Relaxed structures: P63/mmc RhTe(10-10) on F-43m BeS(110)

3 cells of RhTe(10-10) on 4 of BeS(110), with [1-21-3] along [1-10]; the film is strained by −0.8% and −1.3% in the plane and +1.4% along its normal. The learned potential PET-MAD placed the film on the substrate, for up to three pairs of terminations. DFT then relaxed up to 6 Å on each side of the interface, with the rest of the substrate held and the rest of the film rigid, and the same atoms of each slab alone.

The interface (44 Be, 24 Rh, 44 S and 24 Te atoms), relaxed in r2SCAN+rVV10:
136
Lattice="6.8798 0 0 0 9.7294 0 0 0 48" pbc="T T F"
S 1.717 3.59 7.428
S 5.157 3.59 7.428
S 1.717 8.455 7.428
S 5.157 8.455 7.428
Be 3.438 4.526 7.92
Be 6.877 4.526 7.92
Be 3.438 9.39 7.92
Be 6.877 9.39 7.92
S 0.002 1.22 9.236
S 3.441 1.22 9.236
Be 1.722 2.434 9.178
Be 5.162 2.434 9.178
S 0.002 6.085 9.236
S 3.441 6.085 9.236
Be 1.722 7.299 9.178
Be 5.162 7.299 9.178
S 1.72 3.641 10.934
S 5.16 3.641 10.934
S 1.72 8.506 10.934
S 5.16 8.506 10.934
Be 0.001 4.861 10.965
Be 3.441 4.861 10.965
Be 0.001 9.726 10.965
Be 3.441 9.726 10.965
S 0 1.216 12.658
S 3.44 1.216 12.658
Be 1.72 2.432 12.658
Be 5.16 2.432 12.658
S 0 6.081 12.658
S 3.44 6.081 12.658
Be 1.72 7.297 12.658
Be 5.16 7.297 12.658
Be 0 0 14.378
Be 3.44 0 14.378
S 1.72 3.649 14.378
S 5.16 3.649 14.378
Be 0 4.865 14.378
Be 3.44 4.865 14.378
S 1.72 8.513 14.378
S 5.16 8.513 14.378
S 0 1.216 16.098
S 3.44 1.216 16.098
Be 1.72 2.432 16.098
Be 5.16 2.432 16.098
S 0 6.081 16.098
S 3.44 6.081 16.098
Be 1.72 7.297 16.098
Be 5.16 7.297 16.098
Be 0 0 17.818
Be 3.44 0 17.818
S 1.72 3.649 17.818
S 5.16 3.649 17.818
Be 0 4.865 17.818
Be 3.44 4.865 17.818
S 1.72 8.513 17.818
S 5.16 8.513 17.818
S 0 1.216 19.538
S 3.44 1.216 19.538
Be 1.72 2.432 19.538
Be 5.16 2.432 19.538
S 0 6.081 19.538
S 3.44 6.081 19.538
Be 1.72 7.297 19.538
Be 5.16 7.297 19.538
S 5.157 3.644 21.249
Be 3.437 4.861 21.238
Be 6.876 4.862 21.244
S 1.717 8.504 21.241
Be 3.439 9.723 21.235
Be 6.875 9.726 21.236
S 1.716 3.641 21.259
S 5.158 8.499 21.265
S 3.439 1.226 22.956
S 6.868 1.232 22.957
Be 1.717 2.441 23.029
Be 5.153 2.447 23.008
S 3.434 6.083 22.971
S 6.874 6.078 22.981
Be 1.71 7.29 22.985
Be 5.156 7.301 23.042
Be 3.429 4.548 24.32
Be 3.444 9.435 24.305
Be 6.842 9.434 24.298
Be 0.008 4.566 24.369
S 5.154 3.596 24.745
S 1.699 8.489 24.679
S 1.725 3.577 24.783
S 5.145 8.462 24.794
Te 4.446 1.619 27.801
Te 6.736 4.919 27.817
Te 2.19 8.093 27.899
Rh 6.728 2.478 29.046
Rh 4.465 4.04 29.048
Rh 2.193 0.797 29.078
Rh 2.128 5.693 29.087
Rh 6.772 7.299 29.093
Rh 4.447 8.955 29.091
Te 6.755 0.032 30.064
Te 2.163 3.243 30.054
Te 4.453 6.488 30.067
Te 3.312 0.012 31.299
Te 5.603 3.254 31.276
Te 1.012 6.497 31.304
Rh 5.618 0.845 32.427
Rh 3.295 2.433 32.414
Rh 1.028 4.071 32.421
Rh 5.589 5.666 32.425
Rh 3.322 7.32 32.425
Rh 1 8.922 32.425
Te 1.015 1.634 33.599
Te 3.308 4.877 33.599
Te 5.601 8.12 33.599
Te 4.456 1.632 34.74
Te 6.749 4.875 34.74
Te 2.163 8.118 34.74
Rh 2.165 0.822 35.947
Rh 6.747 2.444 35.947
Rh 4.458 4.065 35.947
Rh 2.16 5.687 35.947
Rh 6.751 7.308 35.947
Rh 4.454 8.93 35.947
Te 6.748 0.011 37.069
Te 2.162 3.254 37.069
Te 4.455 6.497 37.069
Te 3.307 0.007 38.314
Te 5.601 3.25 38.314
Te 1.014 6.494 38.314
Rh 5.637 0.792 39.31
Rh 3.274 2.467 39.311
Rh 1.05 4.035 39.31
Rh 5.567 5.711 39.311
Rh 3.344 7.278 39.31
Rh 0.98 8.954 39.311
Te 1.011 1.63 40.576
Te 3.305 4.873 40.576
Te 5.598 8.116 40.576

The strained slab of P63/mmc RhTe(10-10) alone (24 Rh and 24 Te atoms), relaxed in r2SCAN+rVV10:
48
Lattice="6.8798 0 0 0 9.7294 0 0 0 25.92" pbc="T T F"
Te 4.448 1.633 6.595
Te 6.741 4.877 6.595
Te 2.154 8.121 6.595
Rh 2.178 0.802 7.852
Rh 6.718 2.466 7.852
Rh 4.472 4.044 7.853
Rh 2.131 5.71 7.853
Rh 6.764 7.288 7.852
Rh 4.424 8.953 7.853
Te 6.741 0.012 8.84
Te 2.154 3.256 8.84
Te 4.448 6.498 8.84
Te 3.301 0.014 10.073
Te 5.595 3.256 10.073
Te 1.008 6.5 10.073
Rh 5.606 0.835 11.205
Rh 3.289 2.435 11.204
Rh 1.02 4.079 11.204
Rh 5.582 5.676 11.204
Rh 3.313 7.322 11.204
Rh 0.996 8.921 11.204
Te 1.008 1.636 12.384
Te 3.301 4.879 12.384
Te 5.594 8.122 12.384
Te 4.449 1.634 13.526
Te 6.742 4.877 13.526
Te 2.155 8.12 13.526
Rh 2.158 0.824 14.732
Rh 6.74 2.446 14.733
Rh 4.451 4.067 14.732
Rh 2.153 5.689 14.733
Rh 6.744 7.31 14.732
Rh 4.447 8.932 14.733
Te 6.741 0.013 15.855
Te 2.154 3.256 15.855
Te 4.448 6.499 15.855
Te 3.3 0.009 17.1
Te 5.594 3.253 17.1
Te 1.007 6.496 17.1
Rh 5.63 0.794 18.096
Rh 3.267 2.47 18.097
Rh 1.043 4.037 18.096
Rh 5.56 5.713 18.097
Rh 3.337 7.281 18.096
Rh 0.973 8.956 18.097
Te 1.004 1.632 19.362
Te 3.297 4.875 19.362
Te 5.591 8.118 19.362
